Relaxed surfaces of B3SiNaLi (R-3m)

Miller indices refer to the conventional cell with roughly a = 5.0 Å, c = 20.9 Å. A slab's termination, or an adsorbate's site, needn't be the most stable one. Unless it was free, the lattice is the bulk crystal's, which may come from another functional.

A (0001) slab (12 B, 4 Li, 4 Na and 4 Si atoms), relaxed in r2SCAN+rVV10:
24
Lattice="4.9896 0 0 -2.4948 4.3211 0 0 0 27.7703" pbc="T T F"
Li 0 0 7.478
Si 2.495 1.44 8.579
Na 0 2.881 8.861
B 0.883 0.51 9.557
B 4.107 0.51 9.557
B 2.495 3.302 9.557
B 0 1.017 10.984
B -1.614 3.813 10.984
B 1.614 3.813 10.984
Na 2.495 1.44 11.682
Si 0 2.881 11.937
Li 0 0 13.136
Li 0 2.881 14.634
Si 0 0 15.834
Na 2.495 1.44 16.088
B 0 1.864 16.786
B -0.88 3.389 16.786
B 0.88 3.389 16.786
B -0.883 2.371 18.213
B 0.883 2.371 18.213
B 0 3.9 18.213
Na 0 0 18.91
Si 2.495 1.44 19.191
Li 0 2.881 20.292

A (10-11) slab (30 B, 10 Li, 10 Na and 10 Si atoms), relaxed in r2SCAN+rVV10:
60
Lattice="4.9896 0 0 -2.4948 7.364 0 0 0 35.1479" pbc="T T F"
Na 2.495 0.706 7.002
B 0 0.408 7.964
Si 0 5.242 8.266
Li 0 2.632 8.38
B -1.601 6.456 8.707
B 1.601 6.456 8.707
B 0.878 0.7 9.453
B 4.112 0.7 9.453
Li 2.495 4.429 9.475
Si 2.495 1.769 10.151
B 2.495 6.752 10.232
Na 0 6.188 10.873
Na 0 1.971 11.589
B 2.495 1.325 12.195
Si 2.495 6.256 12.287
Li 2.495 3.64 12.801
B 1.611 0.029 12.985
B 3.379 0.029 12.985
B 1.612 1.632 13.687
B 3.377 1.632 13.687
Li 0 5.392 13.931
Si 0 2.742 14.413
B 2.495 0.338 14.474
Na 2.495 7.081 15.039
Na 2.495 2.805 15.873
B 0 2.186 16.434
Si 0 7.141 16.49
Li 0 4.495 17.011
B 0.88 0.889 17.22
B 4.11 0.889 17.22
B 0.88 2.491 17.928
B 4.11 2.491 17.928
Li 2.495 6.25 18.137
B 0 1.195 18.714
Si 2.495 3.604 18.658
Na 2.495 0.576 19.275
Na 0 3.664 20.109
Si 0 0.639 20.735
B 2.495 3.043 20.674
Li 2.495 5.353 21.217
B 1.612 1.749 21.461
B 3.377 1.749 21.461
B 1.611 3.352 22.163
B 3.379 3.352 22.163
Li 0 7.105 22.347
Si 0 4.489 22.861
B 2.495 2.055 22.952
Na 0 1.41 23.559
Na 2.495 4.556 24.275
B 0 3.993 24.916
Si 2.495 1.611 24.997
B -0.878 2.681 25.695
B 0.878 2.681 25.695
Li 0 6.316 25.672
B -0.893 4.289 26.441
B 0.893 4.289 26.441
Li 0 0.749 26.768
Si 2.495 5.502 26.882
B 0 2.973 27.184
Na 2.495 2.674 28.146

A (10-11) slab (30 B, 10 Li, 10 Na and 10 Si atoms), relaxed in r2SCAN+rVV10:
60
Lattice="4.9896 0 0 -2.4948 7.364 0 0 0 35.1479" pbc="T T F"
Na 2.495 0.608 7.009
B 0 0.308 7.977
Si 0 5.161 8.251
Li 0 2.549 8.368
B -1.601 6.374 8.737
B 1.601 6.374 8.737
Li 2.495 4.335 9.395
B 0.881 0.623 9.459
B 4.109 0.623 9.459
Si 2.495 1.709 10.142
B 2.495 6.688 10.251
Na 0 6.117 10.883
Na 0 1.939 11.577
B 2.495 1.3 12.192
Si 2.495 6.237 12.311
Li 2.495 3.62 12.799
B 1.612 0.011 12.994
B 3.378 0.011 12.994
B 1.612 1.618 13.683
B 3.378 1.618 13.683
Li 0 5.384 13.955
Si 0 2.729 14.409
B 2.495 0.334 14.481
Na 2.495 7.074 15.047
Na 2.495 2.807 15.867
B 0 2.184 16.433
Si 0 7.139 16.495
Li 0 4.495 17.018
B 0.88 0.889 17.222
B 4.109 0.889 17.222
B 0.88 2.492 17.926
B 4.109 2.492 17.926
Li 2.495 6.249 18.13
B 0 1.197 18.715
Si 2.495 3.606 18.653
Na 2.495 0.574 19.281
Na 0 3.671 20.101
Si 0 0.652 20.739
B 2.495 3.047 20.667
Li 2.495 5.361 21.193
B 1.612 1.762 21.465
B 3.378 1.762 21.465
B 1.612 3.37 22.154
B 3.378 3.37 22.154
Li 0 7.125 22.348
Si 0 4.507 22.837
B 2.495 2.081 22.956
Na 0 1.442 23.571
Na 2.495 4.628 24.265
B 0 4.057 24.897
Si 2.495 1.672 25.005
B -0.881 2.758 25.689
B 0.881 2.758 25.689
Li 0 6.41 25.752
B -0.894 4.371 26.411
B 0.894 4.371 26.411
Li 0 0.832 26.779
Si 2.495 5.584 26.896
B 0 3.072 27.171
Na 2.495 2.773 28.138

A (10-12) slab (48 B, 16 Li, 16 Na and 16 Si atoms), relaxed in r2SCAN+rVV10:
96
Lattice="4.9896 0 0 0 23.3253 0 0 0 27.9068" pbc="T T F"
Na 0 7.165 7.052
B 2.495 7.09 8.035
Li 2.495 9.316 8.104
Na 2.495 0.036 8.673
Si 0 4.692 8.857
B 1.603 5.967 9.057
B 3.387 5.967 9.057
B 1.61 7.682 9.434
B 3.379 7.682 9.434
Li 0 2.204 9.539
B 0 23.299 9.683
Si 0 8.918 9.816
Na 0 16.274 9.773
Li 2.495 4.116 10.083
B 2.495 6.578 10.481
Si 2.495 20.932 10.474
Li 2.495 18.41 10.689
B 0.899 22.213 10.718
B 4.09 22.213 10.718
B 2.495 16.186 10.792
B 0.886 0.618 11.05
B 4.104 0.618 11.05
Na 0 6.184 11.233
Na 2.495 9.386 11.209
Si 2.495 1.828 11.463
Si 0 13.793 11.482
Li 0 11.235 11.632
B 1.591 15.065 11.784
B 3.399 15.065 11.784
Li 0 20.419 11.762
B 0 8.95 11.911
B 0 22.868 12.102
B 1.605 16.785 12.178
B 3.384 16.785 12.178
Li 2.495 13.141 12.51
Si 2.495 6.661 12.589
Si 0 17.927 12.656
Na 0 2.388 12.775
Na 2.495 22.361 12.924
B 0.884 7.897 12.998
B 4.105 7.897 12.998
B 2.495 15.651 13.18
B 0.882 9.625 13.276
B 4.108 9.625 13.276
B 2.495 1.873 13.546
Li 2.495 4.203 13.505
Si 2.495 10.836 13.711
Na 2.495 18.691 13.856
Na 0 15.078 14.05
Si 0 22.932 14.195
Li 0 6.241 14.402
B 0 8.57 14.361
B 1.613 0.818 14.631
B 3.376 0.818 14.631
B 0 18.118 14.726
B 1.611 2.547 14.909
B 3.379 2.547 14.909
Na 0 11.408 14.983
Na 2.495 8.055 15.131
Si 0 3.783 15.318
Si 2.495 15.842 15.251
Li 0 20.628 15.397
B 0.889 16.984 15.728
B 4.1 16.984 15.728
B 2.495 10.901 15.805
B 2.495 1.494 15.995
Li 2.495 13.35 16.145
B 0.904 18.704 16.122
B 4.085 18.704 16.122
Li 2.495 22.534 16.275
Si 0 8.615 16.444
Si 2.495 19.976 16.424
Na 0 1.057 16.698
Na 2.495 4.259 16.674
B 1.609 9.826 16.857
B 3.381 9.826 16.857
B 0 17.583 17.114
B 1.595 11.556 17.189
B 3.394 11.556 17.189
Li 0 15.358 17.218
B 0 3.866 17.426
Si 0 12.837 17.433
Li 0 6.327 17.824
Si 2.495 1.525 18.091
Na 2.495 17.495 18.134
B 2.495 10.47 18.223
Li 2.495 8.239 18.368
B 0.885 2.761 18.473
B 4.105 2.761 18.473
B 0.892 4.476 18.85
B 4.098 4.476 18.85
Si 2.495 5.751 19.05
Na 0 10.408 19.234
Li 0 1.128 19.803
B 0 3.353 19.872
Na 2.495 3.278 20.855

A (10-12) slab (72 B, 24 Li, 24 Na and 24 Si atoms), relaxed in r2SCAN+rVV10:
144
Lattice="4.9896 0 0 0 23.3253 0 0 0 33.2582" pbc="T T F"
Na 0 7.375 7.046
B 2.495 7.286 8.041
Li 2.495 9.5 8.173
Na 2.495 0.188 8.45
Si 0 4.86 8.789
B 1.607 6.129 9.031
B 3.383 6.129 9.031
Li 0 2.329 9.399
B 0 0.082 9.456
B 1.616 7.832 9.467
B 3.373 7.832 9.467
Si 0 9.025 9.922
Na 0 16.401 9.864
Li 2.495 4.265 10.083
Si 2.495 21 10.204
B 0.894 22.276 10.447
B 4.096 22.276 10.447
B 2.495 6.699 10.486
Li 2.495 18.504 10.845
B 0.881 0.668 10.855
B 4.109 0.668 10.855
B 2.495 16.267 10.869
Na 0 6.269 11.206
Si 2.495 1.857 11.33
Na 2.495 9.447 11.334
Li 0 20.437 11.542
Si 0 13.848 11.56
B 1.598 15.12 11.833
B 3.391 15.12 11.833
Li 0 11.309 11.931
B 0 22.866 11.875
B 0 8.997 12.014
B 1.612 16.828 12.272
B 3.377 16.828 12.272
Si 2.495 6.638 12.593
Na 2.495 22.423 12.606
Na 0 2.345 12.692
Li 2.495 13.209 12.74
Si 0 18.013 12.756
B 0.884 7.889 13.048
B 4.106 7.889 13.048
B 2.495 15.675 13.269
B 2.495 1.827 13.419
B 0.879 9.604 13.412
B 4.111 9.604 13.412
Li 2.495 4.199 13.575
Si 2.495 10.815 13.909
Na 0 15.212 14.012
Si 0 22.797 13.985
Na 2.495 18.498 14.111
B 1.611 0.712 14.448
B 3.378 0.712 14.448
Li 0 6.132 14.356
B 0 8.491 14.442
B 1.612 2.419 14.823
B 3.378 2.419 14.823
B 0 17.961 14.84
Li 0 20.333 14.972
Na 2.495 7.973 15.127
Si 0 3.642 15.323
Na 0 11.261 15.259
Si 2.495 15.623 15.383
B 2.495 1.31 15.85
Li 2.495 22.273 15.762
B 0.885 16.846 15.864
B 4.105 16.846 15.864
B 2.495 10.689 15.99
Li 2.495 13.066 16.118
B 0.883 18.551 16.242
B 4.107 18.551 16.242
Na 0 0.795 16.532
Si 0 8.356 16.524
Na 2.495 4.008 16.726
Si 2.495 19.772 16.734
B 1.612 9.577 17.016
B 3.378 9.577 17.016
Li 0 15.062 17.14
B 0 17.44 17.269
B 0 3.493 17.408
B 1.61 11.282 17.394
B 3.38 11.282 17.394
Li 0 5.856 17.496
Si 2.495 1.161 17.935
Si 0 12.505 17.876
Na 2.495 16.867 17.999
Na 0 20.155 18.131
Li 2.495 7.795 18.286
B 0.883 2.384 18.435
B 4.107 2.384 18.435
B 2.495 10.167 18.419
B 0.883 4.091 18.81
B 4.106 4.091 18.81
B 2.495 19.637 18.816
Li 2.495 21.996 18.902
Na 0 9.631 19.147
Na 2.495 12.916 19.247
Si 2.495 5.331 19.274
Si 0 17.313 19.349
Li 0 0.604 19.683
B 0 2.976 19.839
B 1.616 18.524 19.846
B 3.373 18.524 19.846
B 0 12.454 19.99
B 1.611 20.239 20.211
B 3.379 20.239 20.211
Si 2.495 10.116 20.502
Li 0 14.919 20.518
Na 2.495 2.458 20.566
Na 0 5.705 20.652
Si 0 21.49 20.666
B 0.883 11.301 20.986
B 4.107 11.301 20.986
B 2.495 19.131 21.244
Li 2.495 16.82 21.327
B 2.495 5.262 21.383
B 0.897 13.008 21.425
B 4.093 13.008 21.425
Li 2.495 7.692 21.716
Si 2.495 14.28 21.698
Si 0 2.946 21.928
Na 0 18.681 21.924
Na 2.495 21.859 22.052
B 1.614 4.135 22.403
B 3.375 4.135 22.403
Li 0 9.624 22.414
B 0 11.861 22.389
B 1.601 5.852 22.811
B 3.388 5.852 22.811
B 0 21.429 22.772
Si 0 7.128 23.054
Li 0 0.538 23.176
Si 2.495 19.103 23.336
Na 2.495 11.727 23.394
B 2.495 4.721 23.802
B 0.878 20.297 23.792
B 4.111 20.297 23.792
Li 2.495 2.474 23.859
B 0.888 21.999 24.228
B 4.101 21.999 24.228
Si 2.495 23.268 24.47
Na 0 4.615 24.808
Li 0 18.628 25.085
B 0 20.843 25.217
Na 2.495 20.753 26.212

A (10-10) slab (72 B, 24 Li, 24 Na and 24 Si atoms), relaxed in r2SCAN+rVV10:
144
Lattice="4.9896 0 0 0 21.6652 0 0 0 33.5447" pbc="T T F"
Na 0 7.957 6.981
Si 0 4.955 7.891
B 2.495 7.57 7.891
B 1.598 6.153 8.426
B 3.391 6.153 8.426
Na 2.495 15.446 8.362
Li 2.495 3.953 8.72
Li 2.495 9.762 8.663
Si 2.495 12.428 9.075
B 0 14.988 9.253
B 1.62 7.64 9.408
B 3.369 7.64 9.408
Na 0 1.336 9.693
B 0.895 13.555 9.741
B 4.095 13.555 9.741
B 2.495 6.201 9.965
Li 0 11.4 10.065
Li 0 17.154 10.091
Si 0 8.594 10.258
Si 0 19.865 10.378
Na 0 5.554 10.542
B 2.495 0.785 10.642
B 0.881 15.006 10.766
B 4.108 15.006 10.766
B 1.601 20.978 11.048
B 3.388 20.978 11.048
B 0 13.577 11.291
Li 2.495 18.779 11.412
Si 2.495 15.954 11.647
Li 2.495 2.8 11.722
Na 2.495 8.612 11.722
Na 2.495 12.915 11.815
Si 2.495 5.452 11.922
B 1.611 0.699 12.146
B 3.379 0.699 12.146
B 0 7.865 12.218
B 2.495 20.922 12.609
B 0.884 6.455 12.779
B 4.106 6.455 12.779
Si 0 1.597 13.063
Na 0 15.849 13.102
Na 0 20.228 13.128
Si 0 12.711 13.223
Li 0 4.317 13.332
Li 0 10.046 13.268
B 2.495 15.122 13.578
B 0.884 7.911 13.746
B 4.106 7.911 13.746
B 1.611 13.701 14.116
B 3.379 13.701 14.116
B 0 6.5 14.292
Na 2.495 1.422 14.508
Si 2.495 19.985 14.527
Li 2.495 17.293 14.55
Na 2.495 5.784 14.726
Si 2.495 8.865 14.669
Li 2.495 11.561 14.696
B 0 0.717 14.956
B 1.613 15.147 15.102
B 3.377 15.147 15.102
B 0.886 20.952 15.463
B 4.104 20.952 15.463
B 2.495 13.73 15.638
Si 0 16.096 16.029
Li 0 18.794 15.99
Li 0 2.854 16.058
Si 0 5.555 16.142
Na 0 8.67 16.124
Na 0 13 16.081
B 0.881 0.714 16.473
B 4.109 0.714 16.473
B 2.495 7.933 16.554
B 0 20.954 16.991
B 1.614 6.507 17.071
B 3.376 6.507 17.071
Si 2.495 1.667 17.403
Na 2.495 20.217 17.421
Li 2.495 4.368 17.487
Si 2.495 12.791 17.516
Na 2.495 15.887 17.464
Li 2.495 10.093 17.555
B 0 15.157 17.907
B 1.609 7.935 18.082
B 3.38 7.935 18.082
B 0.882 13.739 18.443
B 4.108 13.739 18.443
B 2.495 6.504 18.589
Na 0 1.438 18.819
Li 0 17.326 18.849
Si 0 20.022 18.875
Na 0 5.799 19.037
Si 0 8.902 19.017
Li 0 11.594 18.995
B 2.495 0.721 19.252
B 0.884 15.186 19.429
B 4.106 15.186 19.429
B 1.611 20.976 19.799
B 3.378 20.976 19.799
B 0 13.765 19.967
Li 2.495 2.905 20.213
Si 2.495 16.176 20.321
Li 2.495 18.841 20.277
Na 2.495 8.659 20.417
Na 2.495 13.037 20.443
Si 2.495 5.624 20.482
B 1.611 0.766 20.766
B 3.379 0.766 20.766
B 0 7.965 20.936
B 2.495 21.022 21.327
B 0.884 6.522 21.399
B 4.105 6.522 21.399
Si 0 1.77 21.623
Na 0 15.972 21.73
Li 0 4.422 21.823
Na 0 20.275 21.823
Si 0 12.933 21.898
Li 0 10.108 22.133
B 2.495 15.31 22.253
B 0.894 7.909 22.496
B 4.096 7.909 22.496
B 1.614 13.881 22.779
B 3.376 13.881 22.779
B 0 6.437 22.903
Na 2.495 1.667 23.003
Si 2.495 9.022 23.167
Si 2.495 20.293 23.287
Li 2.495 11.733 23.454
Li 2.495 17.487 23.48
B 0 1.02 23.58
B 1.6 15.332 23.803
B 3.389 15.332 23.803
Na 2.495 5.886 23.852
B 0.875 21.247 24.137
B 4.115 21.247 24.137
B 2.495 13.899 24.291
Si 0 16.459 24.47
Li 0 3.269 24.825
Li 0 19.125 24.882
B 0.897 1.069 25.119
B 4.093 1.069 25.119
Na 0 13.441 25.183
Si 2.495 2.266 25.654
B 0 21.317 25.654
Na 2.495 20.93 26.563

A (31-42) slab (54 B, 18 Li, 18 Na and 18 Si atoms), relaxed in r2SCAN+rVV10:
108
Lattice="7.7751 0 0 1.3711 16.8117 0 0 0 26.4694" pbc="T T F"
Na 7.524 3.162 7.252
B 8.504 15.889 7.804
B 0.428 0.381 7.88
Li 2.657 0.564 8.02
B 6.515 0.605 8.107
Si 4.927 1.844 8.121
Na 5.952 7.552 8.299
B 2.265 15.607 8.272
B 6.423 5.014 8.724
Li 6.423 15.794 8.772
Na 8.846 13.427 8.914
Si 3.967 14.795 8.975
B 5.522 3.566 9.146
B 0.367 1.324 9.16
Na 4.419 11.908 9.235
Li 0.747 5.626 9.35
Si 3.245 6.377 9.376
B 8.85 16.578 9.451
Li 3.267 3.58 9.558
B 4.904 5.192 9.566
B 4.906 9.438 9.83
B 7.005 3.96 9.988
B 3.932 8.07 10.273
Si 0.864 2.801 10.358
B 6.419 5.527 10.393
Li 7.025 10.1 10.375
Si 1.741 10.946 10.403
B 3.384 9.73 10.66
Na 5.742 1.47 10.755
B 5.491 4.095 10.848
B 3.373 14.054 10.805
Na 1.874 0.035 10.91
Li 1.711 8.186 10.995
B 5.483 8.415 11.1
B 2.429 12.667 11.328
Si 8.238 15.741 11.257
Li 5.561 14.778 11.42
Si 7.004 7.121 11.511
B 4.918 10.061 11.46
B 1.9 14.321 11.705
B 3.968 8.659 11.944
Na 4.178 6.025 12.042
B 3.981 13.026 12.092
B 0.428 1.986 12.2
Li 8.076 12.597 12.209
Na 7.988 4.596 12.386
Si 5.495 11.703 12.512
B 3.424 14.657 12.495
B 7.304 0.531 12.571
Li 2.644 2.485 12.827
Si 5.139 3.458 12.838
B 2.49 13.266 12.999
B 6.72 2.126 13.108
Na 2.601 10.584 13.09
B 1.055 0.835 13.362
Na 6.546 9.189 13.379
B 6.656 6.508 13.47
Li 5.131 0.477 13.642
Si 4.007 16.315 13.631
B 0.471 2.431 13.899
B 5.722 5.116 13.974
Si 3.652 8.071 13.958
Na 8.933 15.178 14.084
B 7.347 0.976 14.27
Li 1.071 7.177 14.261
B 5.166 6.747 14.378
Na 4.968 13.749 14.427
B 5.178 11.115 14.525
B 7.247 5.452 14.765
Li 3.585 4.995 15.049
B 4.228 9.713 15.009
Si 2.143 12.652 14.958
B 6.717 7.106 15.142
Si 0.908 4.032 15.213
B 3.663 11.359 15.369
Li 7.435 11.587 15.475
Na 5.901 2.926 15.56
B 3.655 15.678 15.621
Na 2.033 1.492 15.714
B 5.773 5.72 15.664
B 5.762 10.043 15.809
Si 6.911 0.161 16.111
Si 7.406 8.828 16.066
Li 2.121 9.674 16.094
B 2.727 14.246 16.077
B 5.214 11.703 16.196
B 2.141 15.813 16.482
B 4.24 10.336 16.639
B 4.242 14.581 16.903
Li 5.879 16.193 16.912
B 0.296 3.195 17.019
Si 5.901 13.397 17.094
Li 8.4 14.147 17.12
Na 4.727 7.865 17.234
B 7.409 1.638 17.309
B 3.624 16.207 17.323
Si 5.179 4.979 17.494
Na 8.076 6.347 17.555
Li 2.724 3.98 17.698
B 2.723 14.759 17.745
B 6.881 4.167 18.198
Na 3.194 12.222 18.17
Si 2.848 1.117 18.348
B 1.26 2.357 18.362
Li 5.118 2.397 18.449
B 7.347 2.581 18.59
B 0.642 3.884 18.666
Na 1.623 16.612 19.218

A (01-12) slab (18 B, 6 Li, 6 Na and 6 Si atoms), relaxed in r2SCAN+rVV10:
36
Lattice="4.9896 0 0 0 7.7751 0 0 0 26.7546" pbc="T T F"
Si 0 4.926 7.59
Na 0 0.315 8.032
Li 2.495 3.67 7.984
B 1.596 5.781 8.574
B 3.394 5.781 8.574
B 2.495 7.289 8.722
B 2.495 5.143 9.985
B 1.616 6.673 10.104
B 3.374 6.673 10.104
Na 0 4.295 10.233
Li 2.495 1.081 10.358
Si 0 7.157 11.289
Si 2.495 3.566 11.417
Li 0 1.91 12.313
B 0.886 4.104 12.64
B 4.103 4.104 12.64
Na 2.495 6.468 12.567
B 0 5.619 12.708
B 0 3.527 14.047
B 0.886 5.042 14.115
B 4.103 5.042 14.115
Na 2.495 2.678 14.187
Li 0 7.236 14.441
Si 2.495 5.58 15.337
Si 0 1.99 15.466
Li 2.495 0.29 16.397
Na 0 4.851 16.522
B 1.616 2.473 16.651
B 3.374 2.473 16.651
B 2.495 4.003 16.769
B 2.495 1.857 18.033
B 1.596 3.365 18.181
B 3.394 3.365 18.181
Na 0 1.056 18.722
Li 2.495 5.476 18.77
Si 0 4.22 19.165

A (20-25) slab (36 B, 12 Li, 12 Na and 12 Si atoms), relaxed in r2SCAN+rVV10:
72
Lattice="4.9896 0 0 -2.4948 16.1394 0 0 0 28.3255" pbc="T T F"
Na 0 7.099 7.148
B 2.495 7.086 8.144
Li 2.493 9.311 8.094
Na 2.495 0.086 9.125
Si 0 4.731 9.07
B 1.605 6.016 9.22
B 3.386 6.016 9.221
B 1.613 7.749 9.513
B 3.377 7.749 9.513
Li 0.001 2.282 9.885
Si 0 8.983 9.856
B 0 0.059 10.13
Li 2.495 4.234 10.372
B 2.495 6.701 10.616
Si 0 13.87 11.062
Na 2.495 9.526 11.218
B -1.597 15.158 11.209
B 1.597 15.158 11.208
Na 0 6.325 11.382
B 0.879 0.761 11.475
B 4.111 0.761 11.475
Li 0 11.382 11.599
Si 2.495 1.972 11.845
B 0 9.119 11.943
Li 2.495 13.392 12.355
B 2.495 15.853 12.58
Si 2.495 6.852 12.719
Na 0 2.6 13.13
B -0.885 8.114 13.074
B 0.885 8.114 13.074
B -0.882 9.852 13.278
B 0.882 9.852 13.278
Na 0 15.386 13.433
Si 2.495 11.096 13.65
Li 2.495 4.46 13.794
B 2.495 2.121 13.918
B 0 8.841 14.407
Li 0 6.502 14.531
Si 2.495 16.005 14.676
Na 0 11.715 14.893
B 1.613 1.11 15.047
B 3.377 1.11 15.047
Na 2.495 8.362 15.195
B 1.61 2.848 15.252
B 3.38 2.848 15.252
Si 0 4.11 15.606
B 2.495 11.249 15.745
Li 2.495 13.71 15.97
B 2.495 1.842 16.382
Si 0 8.99 16.481
Li 0 15.72 16.727
Na 2.495 4.637 16.944
B 1.616 10.201 16.85
B 3.374 10.201 16.85
Na 0 1.436 17.107
B -1.597 11.943 17.117
B 1.597 11.944 17.117
Si 0 13.232 17.264
B 0 4.261 17.709
Li -0.001 6.728 17.954
B 2.495 10.903 18.195
Li 2.494 8.68 18.44
Si 2.495 1.979 18.47
B 0.882 3.213 18.813
B 4.107 3.213 18.813
B 0.89 4.946 19.105
B 4.099 4.946 19.105
Na 0 10.876 19.2
Si 2.494 6.231 19.255
Li 0.002 1.651 20.231
B 0 3.876 20.182
Na 2.495 3.863 21.178

A (02-21) slab (30 B, 10 Li, 10 Na and 10 Si atoms), relaxed in r2SCAN+rVV10:
60
Lattice="4.9896 0 0 -2.4948 14.5151 0 0 0 26.6159" pbc="T T F"
Na 0 7.984 7.135
Si 0 4.931 7.748
B 2.495 7.534 8.017
B 1.596 6.071 8.412
B 3.394 6.071 8.412
Li 2.495 3.884 8.458
Li 2.495 9.659 9.006
Na 0 1.001 9.315
B 1.615 7.454 9.526
B 3.375 7.454 9.526
Si 2.495 12.348 9.689
B 2.495 5.976 9.945
B 2.495 0.355 10.213
Li 0 11.189 10.442
Na 0 5.252 10.453
Si 0 8.337 10.465
B -0.898 13.377 10.505
B 0.898 13.377 10.505
Li 2.495 2.325 11.388
B 1.602 0.165 11.705
B 3.387 0.165 11.706
Si 2.495 5.005 11.825
Na 2.495 8.17 11.895
B 0 13.202 12.039
B 0 7.367 12.318
Na 2.495 12.453 12.513
Si 0 1.003 12.692
B -0.886 5.92 12.779
B 0.886 5.92 12.779
Li 0 3.721 13.183
Li 0 9.508 13.433
B -0.886 7.309 13.837
B 0.886 7.309 13.837
Si 0 12.226 13.924
Na 2.495 0.775 14.102
B 0 5.861 14.298
B 0 0.027 14.577
Na 2.495 5.059 14.721
Si 2.495 8.224 14.791
B -1.602 13.063 14.911
B 1.603 13.063 14.91
Li 2.494 10.904 15.228
B -1.597 14.367 16.111
B 1.597 14.367 16.111
Li 0 2.04 16.174
Si 0 4.891 16.151
Na 0 7.977 16.163
B 2.495 12.874 16.403
B 2.495 7.253 16.671
Si 2.495 0.881 16.927
B 1.615 5.774 17.09
B 3.374 5.774 17.09
Na 0 12.228 17.301
Li 2.495 3.569 17.61
B 1.596 7.158 18.204
B 3.393 7.157 18.204
Li 2.494 9.344 18.158
B 2.495 5.695 18.599
Si 0 8.298 18.868
Na 0 5.245 19.481

A (01-11) slab (48 B, 16 Li, 16 Na and 16 Si atoms), relaxed in r2SCAN+rVV10:
96
Lattice="4.9896 0 0 -2.4948 22.0919 0 0 0 28.1832" pbc="T T F"
Na 0 7.882 7.601
Si 0 4.773 7.937
B 2.495 7.346 8.433
Li 2.494 3.605 8.571
B 1.597 5.854 8.684
B 3.391 5.85 8.691
Si 2.497 20.116 8.705
Na 0.001 1.228 8.771
Li 0.003 19.006 9.017
B 2.496 0.484 9.606
Li 2.499 9.338 9.575
B -0.895 21.046 9.596
B 0.901 21.048 9.595
B 1.615 7.136 9.934
B 3.372 7.13 9.936
B 2.492 5.626 10.203
Na 2.497 14.925 10.2
Si 2.495 11.85 10.432
Na -0.003 4.918 10.647
Si -0.003 7.916 10.959
B 0.001 14.328 11.036
B -0.879 22.057 11.025
B 0.884 22.061 11.024
B 0.004 20.526 11.078
Li 2.482 2.073 11.215
Li 0.005 10.673 11.201
B -0.896 12.835 11.279
B 0.897 12.833 11.281
Na 2.499 19.676 11.429
Si 2.49 4.549 11.981
Si 0.003 0.578 12.137
Li 0.013 16.323 12.154
Na 2.492 7.666 12.423
B -0.888 14.091 12.53
B 0.886 14.096 12.529
Si 0.004 19.095 12.742
B -0.003 6.851 12.777
B -0.001 12.592 12.803
B 0.881 5.356 13.017
B 4.1 5.357 13.016
Li -0.004 3.16 13.073
Na 2.495 11.819 13.245
Na 2.499 0.038 13.441
Si 2.492 14.867 13.554
B 2.499 21.308 13.698
Li 2.499 17.598 13.885
B -1.603 19.805 13.893
B 1.61 19.805 13.892
B 0.884 6.552 14.291
B 4.098 6.552 14.29
Li -0.005 8.758 14.298
B -0.004 5.048 14.485
Si 0.002 11.49 14.629
Na 2.491 4.227 14.742
Na 0 14.538 14.938
Li 0.004 1.105 15.11
B -1.605 21 15.167
B 1.613 21 15.167
Si 2.491 7.262 15.442
B 2.496 13.765 15.38
B 2.498 19.506 15.406
B 1.609 12.261 15.655
B 3.383 12.266 15.653
Na 0.003 18.691 15.76
Si -0.003 3.687 16.046
Li 2.482 10.034 16.029
Si 0.005 21.808 16.202
Na -0.004 6.68 16.754
B 1.598 13.524 16.902
B 3.391 13.522 16.905
Li 2.508 2.192 16.968
Li 2.49 15.684 16.983
B 2.49 5.831 17.105
B 2.494 12.029 17.147
B 1.611 4.296 17.159
B 3.374 4.299 17.158
Si 2.498 18.441 17.224
Na 2.498 21.439 17.536
Si -0.001 14.507 17.751
Na -0.002 11.432 17.984
B 0.002 20.73 17.98
B -0.877 19.226 18.247
B 0.88 19.221 18.25
B 2.494 3.781 18.577
B 1.594 5.309 18.588
B 3.39 5.311 18.587
Li -0.004 17.019 18.608
Li 2.491 7.351 19.166
Na -0.001 3.037 19.412
Si -0.002 6.241 19.478
B -0.897 20.507 19.493
B 0.898 20.503 19.499
Li 2.495 0.66 19.613
B 0 19.011 19.75
Si 2.495 21.584 20.246
Na 2.495 18.475 20.582
